Relaxed structures: P-3m1 PdTe2(0001) on P63/mmc MoTe2(0001)

7 cells of PdTe2(0001) on 9 of MoTe2(0001), with [1-540] along [11-20]; the film is strained by −0.9% and −0.9% in the plane and +1.3% along its normal. The learned potential PET-MAD placed the film on the substrate, for up to three pairs of terminations. DFT then relaxed up to 6 Å on each side of the interface, with the rest of the substrate held and the rest of the film rigid, and the same atoms of each slab alone.

The interface (36 Mo, 21 Pd and 114 Te atoms), relaxed in r2SCAN+rVV10:
171
Lattice="10.6375 0 0 -5.3187 9.2123 0 0 0 56" pbc="T T F"
Te 1.768 1.024 7.234
Te 5.314 1.024 7.234
Te 8.86 1.024 7.234
Te -0.005 4.094 7.234
Te 3.541 4.094 7.234
Te 7.087 4.094 7.234
Te -1.778 7.165 7.234
Te 1.768 7.165 7.234
Te 5.314 7.165 7.234
Mo -0.007 2.048 9.024
Mo 3.539 2.048 9.024
Mo 7.085 2.048 9.024
Mo -1.78 5.119 9.024
Mo 1.766 5.119 9.024
Mo 5.312 5.119 9.024
Mo -3.553 8.19 9.024
Mo -0.007 8.19 9.024
Mo 3.539 8.19 9.024
Te 1.767 1.024 10.818
Te 5.313 1.024 10.818
Te 8.859 1.024 10.818
Te -0.006 4.094 10.818
Te 3.54 4.094 10.818
Te 7.086 4.094 10.818
Te -1.779 7.165 10.818
Te 1.767 7.165 10.818
Te 5.313 7.165 10.818
Te 0 2.047 14.296
Te 3.546 2.047 14.296
Te 7.092 2.047 14.296
Te -1.773 5.118 14.296
Te 1.773 5.118 14.296
Te 5.319 5.118 14.296
Te -3.546 8.189 14.296
Te 0 8.189 14.296
Te 3.546 8.189 14.296
Mo 1.773 1.024 16.091
Mo 5.319 1.024 16.091
Mo 8.865 1.024 16.091
Mo 0 4.094 16.091
Mo 3.546 4.094 16.091
Mo 7.092 4.094 16.091
Mo -1.773 7.165 16.091
Mo 1.773 7.165 16.091
Mo 5.319 7.165 16.091
Te 0 2.047 17.886
Te 3.546 2.047 17.886
Te 7.092 2.047 17.886
Te -1.773 5.118 17.886
Te 1.773 5.118 17.886
Te 5.319 5.118 17.886
Te -3.546 8.189 17.886
Te 0 8.189 17.886
Te 3.546 8.189 17.886
Te 1.773 1.024 21.415
Te 5.319 1.024 21.415
Te 8.865 1.024 21.415
Te 0 4.094 21.415
Te 3.546 4.094 21.415
Te 7.092 4.094 21.415
Te -1.773 7.165 21.415
Te 1.773 7.165 21.415
Te 5.319 7.165 21.415
Mo 0 2.047 23.211
Mo 3.546 2.047 23.211
Mo 7.092 2.047 23.211
Mo -1.773 5.118 23.211
Mo 1.773 5.118 23.211
Mo 5.319 5.118 23.211
Mo -3.546 8.189 23.211
Mo 0 8.189 23.211
Mo 3.546 8.189 23.211
Te 1.773 1.024 25.006
Te 5.319 1.024 25.006
Te 8.865 1.024 25.006
Te 0 4.094 25.006
Te 3.546 4.094 25.006
Te 7.092 4.094 25.006
Te -1.773 7.165 25.006
Te 1.773 7.165 25.006
Te 5.319 7.165 25.006
Te -0.005 2.046 28.477
Te 3.527 2.045 28.468
Te 7.08 2.033 28.469
Te -1.765 5.108 28.468
Te 1.766 5.131 28.469
Te 5.319 5.119 28.462
Te -3.538 8.186 28.472
Te -0.007 8.186 28.47
Te 3.546 8.198 28.471
Mo 1.762 1.017 30.271
Mo 5.294 1.018 30.261
Mo 8.858 1.027 30.271
Mo 0.008 4.091 30.269
Mo 3.537 4.1 30.25
Mo 7.095 4.082 30.25
Mo -1.768 7.15 30.266
Mo 1.773 7.182 30.265
Mo 5.322 7.17 30.257
Te 7.063 2.038 32.046
Te 3.527 2.061 32.048
Te 5.323 5.114 32.017
Te -0.006 2.048 32.07
Te -1.775 5.098 32.054
Te 1.78 5.139 32.052
Te -3.536 8.174 32.057
Te -0.009 8.188 32.069
Te 3.554 8.193 32.059
Te 4.409 1.178 35.577
Te 8.191 2.549 35.569
Te 1.34 3.842 35.568
Te 5.126 5.168 35.607
Te -1.695 6.511 35.578
Te 2.064 7.782 35.57
Te -4.756 9.104 35.554
Pd 8.932 0.327 36.935
Pd 2.104 1.635 36.929
Pd -0.936 4.286 36.948
Pd 5.906 2.953 36.954
Pd 2.849 5.593 36.964
Pd -3.979 6.918 36.958
Pd -0.176 8.222 36.993
Te 6.665 0.761 38.328
Te -0.182 2.076 38.284
Te 3.615 3.385 38.304
Te 7.418 4.716 38.312
Te 0.574 6.019 38.341
Te 4.368 7.347 38.312
Te -2.467 8.662 38.326
Te 4.421 1.214 40.766
Te 8.221 2.53 40.766
Te 1.382 3.847 40.766
Te 5.181 5.163 40.766
Te -1.657 6.479 40.766
Te 2.142 7.795 40.766
Te -4.696 9.111 40.766
Pd 8.98 0.339 42.157
Pd 2.141 1.655 42.157
Pd 5.94 2.97 42.157
Pd -0.898 4.287 42.157
Pd 2.901 5.603 42.157
Pd -3.937 6.919 42.157
Pd -0.138 8.235 42.157
Te 6.701 0.778 43.548
Te -0.137 2.094 43.548
Te 3.662 3.41 43.548
Te 7.461 4.726 43.548
Te 0.623 6.042 43.548
Te 4.422 7.358 43.548
Te -2.416 8.674 43.548
Te 4.421 1.21 46.029
Te 8.22 2.526 46.029
Te 1.381 3.842 46.029
Te 5.181 5.158 46.029
Te -1.658 6.474 46.029
Te 2.141 7.79 46.029
Te -4.697 9.106 46.029
Pd 8.98 0.334 47.392
Pd 2.142 1.65 47.392
Pd 5.941 2.966 47.392
Pd -0.897 4.282 47.392
Pd 2.901 5.598 47.392
Pd -3.937 6.914 47.392
Pd -0.138 8.23 47.392
Te 6.7 0.773 48.785
Te -0.138 2.089 48.785
Te 3.661 3.405 48.785
Te 7.46 4.721 48.785
Te 0.621 6.037 48.785
Te 4.421 7.353 48.785
Te -2.418 8.669 48.785

The strained slab of P-3m1 PdTe2(0001) alone (21 Pd and 42 Te atoms), relaxed in r2SCAN+rVV10:
63
Lattice="10.6375 0 0 -5.3187 9.2123 0 0 0 26.88" pbc="T T F"
Te 4.38 1.204 6.814
Te 8.178 2.522 6.815
Te 1.339 3.838 6.814
Te 5.138 5.152 6.814
Te -1.7 6.468 6.814
Te 2.101 7.785 6.815
Te -4.74 9.101 6.814
Pd 8.936 0.328 8.204
Pd 2.098 1.644 8.203
Pd 5.897 2.959 8.205
Pd -0.941 4.276 8.205
Pd 2.857 5.59 8.205
Pd -3.981 6.906 8.203
Pd -0.181 8.223 8.203
Te 6.656 0.765 9.568
Te -0.183 2.082 9.566
Te 3.617 3.397 9.568
Te 7.415 4.714 9.567
Te 0.576 6.03 9.569
Te 4.377 7.346 9.567
Te -2.462 8.661 9.566
Te 4.374 1.206 12.048
Te 8.173 2.522 12.048
Te 1.335 3.838 12.048
Te 5.134 5.154 12.048
Te -1.704 6.47 12.048
Te 2.095 7.786 12.048
Te -4.744 9.102 12.048
Pd 8.932 0.33 13.438
Pd 2.094 1.646 13.438
Pd 5.893 2.962 13.438
Pd -0.945 4.278 13.438
Pd 2.854 5.594 13.438
Pd -3.984 6.91 13.438
Pd -0.185 8.226 13.438
Te 6.654 0.769 14.829
Te -0.184 2.085 14.829
Te 3.615 3.401 14.829
Te 7.414 4.717 14.829
Te 0.576 6.033 14.829
Te 4.375 7.349 14.829
Te -2.464 8.665 14.829
Te 4.373 1.201 17.311
Te 8.173 2.517 17.311
Te 1.334 3.833 17.311
Te 5.133 5.149 17.311
Te -1.705 6.465 17.311
Te 2.094 7.782 17.311
Te -4.744 9.098 17.311
Pd 8.933 0.325 18.674
Pd 2.094 1.641 18.674
Pd 5.894 2.957 18.674
Pd -0.945 4.273 18.674
Pd 2.854 5.589 18.674
Pd -3.984 6.905 18.674
Pd -0.185 8.221 18.674
Te 6.653 0.764 20.066
Te -0.186 2.08 20.066
Te 3.614 3.396 20.066
Te 7.413 4.712 20.066
Te 0.574 6.028 20.066
Te 4.373 7.344 20.066
Te -2.465 8.66 20.066
